Relaxed structures from a DFT study of interstitial Ni at the P core of the 30° Shockley partial in GaP (F-43m)

They can include metastable forms and reference structures, such as a clean host or a free molecule. Learned potentials proposed many of the starting structures, and made any amorphous part.

The defect in the perfect supercell (Ga288NiP288, charge -1), relaxed in r2SCAN:
577
Lattice="20.0321 -18.8864 0 20.0321 18.8864 0 0 0 15.4207" pbc="T T T"
P 20.035 -16.523 0
Ga 22.26 -15.738 0
P 15.581 -13.376 0
P 22.258 -13.377 0
Ga 17.807 -12.59 0
Ga 24.483 -12.591 0
P 11.129 -10.23 0
P 17.805 -10.229 0
P 24.482 -10.229 0
Ga 13.355 -9.443 0
Ga 20.031 -9.443 0
Ga 26.706 -9.442 0
P 13.355 -7.082 0
P 20.03 -7.082 0
P 26.714 -7.08 0
Ga 8.905 -6.295 0
Ga 15.58 -6.295 0
Ga 22.255 -6.295 0
Ga 28.945 -6.291 0
Ni 32.646 -4.98 0.001
P 8.905 -3.934 0
P 15.58 -3.934 0
P 22.252 -3.935 0
P 28.906 -3.929 0
P 35.615 -3.934 -0.001
Ga 4.455 -3.148 0
Ga 11.13 -3.147 0
Ga 17.805 -3.147 0
Ga 24.476 -3.147 0
Ga 31.105 -3.107 0
P 4.454 -0.787 0
P 11.13 -0.787 0
P 17.806 -0.787 0
P 24.482 -0.786 0
P 31.168 -0.769 0
P 37.845 -0.784 0
Ga 0.005 0.001 0
Ga 6.679 -0.001 0
Ga 13.356 0.001 0
Ga 20.032 0 0
Ga 26.708 0.001 0
Ga 33.4 0.003 0
P 6.678 2.36 0
P 13.356 2.361 0
P 20.032 2.361 0
P 26.709 2.362 0
P 33.389 2.363 0
Ga 8.903 3.146 0
Ga 15.582 3.148 0
Ga 22.258 3.148 0
Ga 28.934 3.149 0
Ga 35.615 3.15 0
P 8.901 5.506 0
P 15.582 5.509 0
P 22.259 5.509 0
P 28.935 5.51 0
Ga 11.127 6.292 0
Ga 17.807 6.296 0
Ga 24.484 6.296 0
Ga 31.161 6.296 0
P 11.111 8.653 0
P 17.808 8.657 0
P 24.485 8.657 0
Ga 13.334 9.424 0.001
Ga 20.034 9.445 0
Ga 26.71 9.444 0
P 13.391 11.784 0
P 20.039 11.805 0
P 26.712 11.805 0
Ga 15.607 12.581 0
Ga 22.263 12.592 0
P 22.263 14.953 0
Ga 18.923 -15.735 1.927
P 18.92 -13.375 1.928
P 25.594 -13.381 1.928
Ga 14.468 -12.59 1.927
Ga 21.145 -12.59 1.928
P 14.467 -10.23 1.928
P 21.143 -10.229 1.928
P 27.812 -10.237 1.929
Ga 10.016 -9.443 1.927
Ga 16.693 -9.443 1.928
Ga 23.369 -9.443 1.928
P 10.017 -7.082 1.927
P 16.692 -7.082 1.928
P 23.368 -7.083 1.927
P 30.027 -7.097 1.94
Ga 12.242 -6.295 1.927
Ga 18.918 -6.295 1.928
Ga 25.594 -6.297 1.926
P 5.568 -3.934 1.927
P 12.243 -3.934 1.927
P 18.917 -3.934 1.928
P 25.583 -3.936 1.93
Ga 7.793 -3.147 1.927
Ga 14.468 -3.147 1.927
Ga 21.142 -3.147 1.928
Ga 27.803 -3.145 1.929
Ga 34.516 -3.133 1.941
P 1.117 -0.786 1.928
P 7.792 -0.787 1.928
P 14.468 -0.786 1.927
P 21.144 -0.786 1.928
P 27.822 -0.785 1.928
P 34.511 -0.775 1.929
Ga 3.341 0 1.928
Ga 10.018 0 1.928
Ga 16.694 0 1.928
Ga 23.37 0 1.928
Ga 30.048 0.003 1.93
Ga 36.736 0.007 1.927
P 3.339 2.36 1.928
P 10.017 2.361 1.928
P 16.694 2.361 1.928
P 23.371 2.361 1.927
P 30.047 2.364 1.928
P 36.73 2.367 1.928
Ga 5.565 3.146 1.927
Ga 12.243 3.148 1.928
Ga 18.92 3.148 1.927
Ga 25.596 3.148 1.927
Ga 32.274 3.148 1.927
P 12.243 5.509 1.927
P 18.92 5.509 1.927
P 25.597 5.509 1.927
P 32.274 5.509 1.927
Ga 7.787 6.29 1.928
Ga 14.47 6.296 1.928
Ga 21.146 6.296 1.927
Ga 27.822 6.296 1.927
P 14.468 8.657 1.927
P 21.147 8.657 1.927
P 27.823 8.657 1.927
Ga 10.002 9.434 1.934
Ga 16.695 9.444 1.927
Ga 23.372 9.444 1.927
P 16.711 11.804 1.933
P 23.375 11.805 1.928
Ga 18.932 12.593 1.931
Ga 25.6 12.592 1.927
P 18.927 14.954 1.927
Ga 21.15 15.74 1.927
Ga 32.247 -6.334 1.976
P 32.292 -3.909 1.957
P 20.034 -16.525 3.855
Ga 22.259 -15.739 3.855
P 15.58 -13.378 3.855
P 22.257 -13.378 3.856
Ga 17.806 -12.591 3.855
Ga 24.482 -12.592 3.856
P 11.129 -10.23 3.855
P 17.805 -10.23 3.855
P 24.479 -10.232 3.856
Ga 13.355 -9.443 3.855
Ga 20.031 -9.443 3.855
Ga 26.703 -9.446 3.857
P 13.355 -7.082 3.855
P 20.03 -7.082 3.855
P 26.697 -7.085 3.859
Ga 8.905 -6.295 3.855
Ga 15.58 -6.295 3.855
Ga 22.255 -6.295 3.855
Ga 28.92 -6.303 3.863
P 8.906 -3.934 3.855
P 15.58 -3.934 3.855
P 22.252 -3.935 3.857
P 28.916 -3.942 3.854
P 35.628 -3.932 3.862
Ga 31.132 -3.15 3.865
Ga 4.456 -3.147 3.855
Ga 11.13 -3.147 3.855
Ga 17.805 -3.147 3.855
Ga 24.476 -3.147 3.858
P 4.455 -0.786 3.855
P 11.13 -0.787 3.855
P 17.806 -0.787 3.855
P 24.483 -0.786 3.856
P 31.16 -0.787 3.855
P 37.844 -0.785 3.856
Ga 0.005 0.001 3.855
Ga 6.68 0 3.855
Ga 13.356 0.001 3.855
Ga 20.032 0.001 3.855
Ga 26.708 0.001 3.856
Ga 33.388 0 3.855
P 6.679 2.361 3.855
P 13.356 2.361 3.855
P 20.032 2.361 3.855
P 26.709 2.362 3.855
P 33.386 2.361 3.855
Ga 8.905 3.148 3.855
Ga 15.582 3.147 3.856
Ga 22.258 3.148 3.855
Ga 28.934 3.15 3.855
Ga 35.613 3.148 3.855
P 8.904 5.508 3.855
P 15.582 5.508 3.856
P 22.259 5.509 3.855
P 28.935 5.51 3.855
Ga 11.13 6.295 3.856
Ga 17.808 6.296 3.855
Ga 24.484 6.296 3.855
Ga 31.161 6.296 3.855
P 11.13 8.656 3.856
P 17.807 8.656 3.855
P 24.485 8.657 3.855
Ga 13.358 9.441 3.856
Ga 20.034 9.444 3.855
Ga 26.71 9.444 3.855
P 13.369 11.802 3.866
P 20.041 11.804 3.858
P 26.712 11.805 3.855
Ga 15.594 12.596 3.853
Ga 22.265 12.591 3.857
P 22.263 14.952 3.855
Ga 17.819 15.74 3.858
Ga 18.92 -15.739 5.782
P 18.919 -13.378 5.783
P 25.597 -13.378 5.783
Ga 14.467 -12.591 5.783
Ga 21.144 -12.591 5.783
P 14.467 -10.23 5.783
P 21.143 -10.23 5.783
P 27.821 -10.23 5.783
Ga 10.017 -9.443 5.782
Ga 16.692 -9.443 5.783
Ga 23.368 -9.444 5.784
P 10.018 -7.082 5.782
P 16.692 -7.082 5.782
P 23.365 -7.083 5.785
P 30.048 -7.082 5.784
Ga 12.243 -6.295 5.782
Ga 18.917 -6.295 5.782
Ga 25.59 -6.296 5.786
Ga 32.275 -6.295 5.785
P 5.569 -3.934 5.782
P 12.243 -3.934 5.783
P 18.916 -3.934 5.783
P 25.591 -3.935 5.785
P 32.273 -3.934 5.781
Ga 7.793 -3.147 5.782
Ga 14.468 -3.147 5.783
Ga 21.141 -3.147 5.784
Ga 27.816 -3.148 5.786
Ga 34.501 -3.147 5.781
P 1.117 -0.786 5.783
P 7.793 -0.787 5.783
P 14.468 -0.787 5.783
P 21.144 -0.786 5.783
P 27.822 -0.787 5.783
P 34.501 -0.787 5.782
Ga 3.342 0.001 5.783
Ga 10.018 0 5.783
Ga 16.694 0 5.783
Ga 23.37 0.001 5.783
Ga 30.049 0.002 5.783
Ga 36.727 0 5.782
P 3.341 2.361 5.783
P 10.018 2.361 5.783
P 16.695 2.36 5.783
P 23.37 2.361 5.783
P 30.047 2.363 5.783
P 36.726 2.361 5.782
Ga 5.566 3.148 5.783
Ga 12.243 3.148 5.783
Ga 18.92 3.148 5.783
Ga 25.596 3.148 5.783
Ga 32.274 3.148 5.782
P 12.243 5.508 5.783
P 18.92 5.508 5.783
P 25.597 5.509 5.782
P 32.274 5.509 5.783
Ga 7.791 6.295 5.783
Ga 14.469 6.294 5.784
Ga 21.146 6.296 5.782
Ga 27.822 6.297 5.782
P 14.47 8.654 5.784
P 21.147 8.656 5.782
P 27.823 8.657 5.782
Ga 10.016 9.443 5.783
Ga 16.695 9.443 5.783
Ga 23.372 9.443 5.782
P 16.698 11.804 5.784
P 23.376 11.804 5.784
Ga 18.924 12.591 5.783
Ga 25.6 12.592 5.783
P 18.927 14.952 5.785
Ga 21.152 15.739 5.784
P 20.033 -16.526 7.71
Ga 22.259 -15.739 7.71
P 15.58 -13.378 7.71
P 22.258 -13.378 7.71
Ga 17.806 -12.591 7.71
Ga 24.483 -12.591 7.71
P 11.129 -10.23 7.71
P 17.805 -10.23 7.71
P 24.483 -10.23 7.71
Ga 13.355 -9.443 7.71
Ga 20.029 -9.444 7.71
Ga 26.708 -9.443 7.711
P 13.355 -7.082 7.71
P 20.028 -7.083 7.71
P 26.708 -7.082 7.711
Ga 8.906 -6.295 7.71
Ga 15.58 -6.295 7.71
Ga 22.252 -6.295 7.71
Ga 28.934 -6.295 7.71
P 8.906 -3.934 7.71
P 15.579 -3.934 7.71
P 22.253 -3.934 7.711
P 28.935 -3.934 7.71
P 35.613 -3.934 7.71
Ga 4.458 -3.147 7.71
Ga 11.131 -3.147 7.71
Ga 17.804 -3.147 7.71
Ga 24.478 -3.147 7.71
Ga 31.163 -3.147 7.71
P 4.455 -0.787 7.71
P 11.131 -0.787 7.71
P 17.806 -0.787 7.71
P 24.482 -0.786 7.71
P 31.161 -0.786 7.71
P 37.84 -0.787 7.71
Ga 0.003 0 7.71
Ga 6.68 0 7.71
Ga 13.356 0 7.71
Ga 20.032 0.001 7.71
Ga 26.709 0 7.71
Ga 33.387 0 7.71
P 6.679 2.361 7.71
P 13.356 2.361 7.71
P 20.032 2.361 7.71
P 26.709 2.361 7.71
P 33.387 2.361 7.71
Ga 8.905 3.148 7.71
Ga 15.582 3.147 7.71
Ga 22.258 3.148 7.71
Ga 28.934 3.149 7.71
Ga 35.613 3.147 7.71
P 8.904 5.509 7.711
P 15.582 5.507 7.71
P 22.259 5.509 7.71
P 28.935 5.51 7.71
Ga 11.13 6.295 7.71
Ga 17.808 6.296 7.71
Ga 24.484 6.296 7.71
Ga 31.161 6.296 7.71
P 11.129 8.656 7.71
P 17.808 8.656 7.71
P 24.485 8.656 7.71
Ga 13.355 9.442 7.71
Ga 20.034 9.443 7.71
Ga 26.711 9.444 7.71
P 13.356 11.803 7.71
P 20.037 11.804 7.71
P 26.713 11.804 7.71
Ga 15.582 12.592 7.71
Ga 22.263 12.591 7.71
P 22.266 14.952 7.71
Ga 17.809 15.739 7.71
Ga 18.92 -15.739 9.637
P 18.919 -13.378 9.638
P 25.597 -13.378 9.638
Ga 14.467 -12.591 9.637
Ga 21.144 -12.591 9.638
P 14.467 -10.23 9.638
P 21.142 -10.23 9.638
P 27.821 -10.23 9.638
Ga 10.016 -9.443 9.638
Ga 16.692 -9.443 9.638
Ga 23.368 -9.443 9.637
P 10.018 -7.082 9.638
P 16.692 -7.082 9.638
P 23.365 -7.083 9.636
P 30.048 -7.082 9.637
Ga 12.243 -6.295 9.638
Ga 18.917 -6.295 9.639
Ga 25.59 -6.296 9.635
Ga 32.276 -6.294 9.636
P 5.569 -3.934 9.638
P 12.242 -3.934 9.638
P 18.916 -3.935 9.638
P 25.591 -3.935 9.637
P 32.274 -3.934 9.639
Ga 7.794 -3.147 9.638
Ga 14.468 -3.147 9.638
Ga 21.141 -3.147 9.637
Ga 27.817 -3.148 9.635
Ga 34.501 -3.147 9.638
P 1.117 -0.786 9.637
P 7.793 -0.787 9.638
P 14.468 -0.787 9.638
P 21.144 -0.786 9.638
P 27.822 -0.786 9.638
P 34.501 -0.786 9.638
Ga 3.342 0.001 9.637
Ga 10.018 0 9.638
Ga 16.694 0 9.638
Ga 23.37 0.001 9.638
Ga 30.049 0.002 9.637
Ga 36.728 0 9.638
P 3.341 2.361 9.638
P 10.018 2.361 9.638
P 16.694 2.36 9.638
P 23.371 2.361 9.638
P 30.048 2.363 9.637
P 36.726 2.361 9.637
Ga 5.566 3.148 9.638
Ga 12.243 3.148 9.638
Ga 18.92 3.148 9.638
Ga 25.596 3.148 9.637
Ga 32.274 3.148 9.637
P 12.243 5.508 9.638
P 18.921 5.509 9.638
P 25.597 5.509 9.638
P 32.274 5.509 9.638
Ga 7.791 6.295 9.638
Ga 14.47 6.294 9.637
Ga 21.146 6.295 9.637
Ga 27.822 6.297 9.637
P 14.47 8.654 9.636
P 21.147 8.656 9.638
P 27.823 8.657 9.638
Ga 10.016 9.443 9.638
Ga 16.695 9.443 9.638
Ga 23.373 9.443 9.637
P 16.698 11.805 9.636
P 23.376 11.804 9.636
Ga 18.924 12.591 9.636
Ga 25.601 12.592 9.637
P 18.928 14.952 9.634
Ga 21.152 15.739 9.635
P 20.034 -16.525 11.565
Ga 22.259 -15.739 11.565
P 15.58 -13.378 11.565
P 22.257 -13.378 11.565
Ga 17.806 -12.591 11.565
Ga 24.482 -12.592 11.565
P 11.129 -10.23 11.565
P 17.805 -10.23 11.565
P 24.479 -10.232 11.565
Ga 13.355 -9.443 11.565
Ga 20.031 -9.443 11.565
Ga 26.703 -9.446 11.564
P 13.355 -7.082 11.566
P 20.03 -7.082 11.566
P 26.697 -7.085 11.562
Ga 8.905 -6.295 11.565
Ga 15.58 -6.295 11.566
Ga 22.255 -6.295 11.566
Ga 28.92 -6.303 11.559
P 8.906 -3.934 11.566
P 15.58 -3.934 11.566
P 22.252 -3.935 11.564
P 28.917 -3.941 11.568
P 35.629 -3.932 11.557
Ga 4.456 -3.147 11.564
Ga 11.13 -3.147 11.566
Ga 17.805 -3.147 11.566
Ga 24.476 -3.147 11.563
Ga 31.134 -3.15 11.555
P 4.455 -0.786 11.565
P 11.131 -0.787 11.566
P 17.806 -0.787 11.566
P 24.483 -0.786 11.565
P 31.16 -0.787 11.565
P 37.844 -0.785 11.564
Ga 0.005 0.001 11.565
Ga 6.68 0 11.565
Ga 13.356 0.001 11.566
Ga 20.032 0.001 11.566
Ga 26.709 0.001 11.565
Ga 33.388 0 11.565
P 6.679 2.361 11.565
P 13.356 2.361 11.566
P 20.032 2.361 11.566
P 26.709 2.362 11.565
P 33.387 2.361 11.565
Ga 8.905 3.148 11.565
Ga 15.582 3.147 11.566
Ga 22.258 3.148 11.565
Ga 28.935 3.15 11.564
Ga 35.613 3.148 11.565
P 8.904 5.508 11.566
P 15.582 5.508 11.565
P 22.259 5.509 11.565
P 28.935 5.51 11.565
Ga 11.13 6.295 11.565
Ga 17.808 6.296 11.565
Ga 24.484 6.296 11.565
Ga 31.161 6.296 11.565
P 11.13 8.656 11.565
P 17.807 8.656 11.565
P 24.485 8.657 11.565
Ga 13.358 9.441 11.565
Ga 20.034 9.444 11.565
Ga 26.711 9.444 11.565
P 13.37 11.802 11.555
P 20.041 11.804 11.562
P 26.712 11.805 11.565
Ga 15.594 12.596 11.567
Ga 22.265 12.592 11.563
P 22.264 14.952 11.564
Ga 17.82 15.74 11.561
Ga 32.247 -6.334 13.445
Ga 18.923 -15.735 13.492
P 18.92 -13.375 13.493
P 25.594 -13.38 13.493
Ga 14.468 -12.59 13.493
Ga 21.145 -12.59 13.493
P 14.467 -10.23 13.493
P 21.143 -10.229 13.493
P 27.812 -10.237 13.492
Ga 10.016 -9.443 13.493
Ga 16.693 -9.443 13.493
Ga 23.369 -9.443 13.493
P 10.017 -7.082 13.493
P 16.692 -7.082 13.493
P 23.368 -7.083 13.494
P 30.027 -7.097 13.481
Ga 12.242 -6.295 13.493
Ga 18.918 -6.295 13.493
Ga 25.594 -6.297 13.495
P 5.568 -3.934 13.493
P 12.243 -3.934 13.493
P 18.917 -3.934 13.493
P 25.583 -3.936 13.491
P 32.293 -3.91 13.465
Ga 7.793 -3.147 13.493
Ga 14.468 -3.147 13.493
Ga 21.142 -3.147 13.493
Ga 27.804 -3.145 13.492
Ga 34.517 -3.133 13.477
P 1.117 -0.786 13.492
P 7.792 -0.787 13.493
P 14.468 -0.786 13.493
P 21.144 -0.787 13.493
P 27.822 -0.785 13.493
P 34.512 -0.774 13.491
Ga 3.341 0 13.492
Ga 10.018 0 13.493
Ga 16.694 0 13.493
Ga 23.37 0 13.493
Ga 30.048 0.004 13.49
Ga 36.736 0.007 13.493
P 3.34 2.36 13.493
P 10.017 2.361 13.493
P 16.694 2.361 13.493
P 23.371 2.361 13.493
P 30.047 2.364 13.492
P 36.73 2.367 13.492
Ga 5.564 3.146 13.493
Ga 12.243 3.148 13.493
Ga 18.92 3.148 13.493
Ga 25.596 3.148 13.493
Ga 32.274 3.148 13.492
P 12.243 5.509 13.493
P 18.92 5.509 13.493
P 25.597 5.509 13.493
P 32.274 5.509 13.493
Ga 7.787 6.291 13.493
Ga 14.47 6.296 13.493
Ga 21.146 6.296 13.493
Ga 27.822 6.296 13.493
P 14.468 8.657 13.494
P 21.146 8.657 13.493
P 27.823 8.657 13.493
Ga 10.003 9.433 13.487
Ga 16.695 9.444 13.493
Ga 23.372 9.444 13.493
P 16.711 11.804 13.487
P 23.375 11.805 13.492
Ga 18.933 12.593 13.489
Ga 25.599 12.592 13.493
P 18.928 14.954 13.492
Ga 21.151 15.74 13.492
Ga 17.812 15.74 15.419
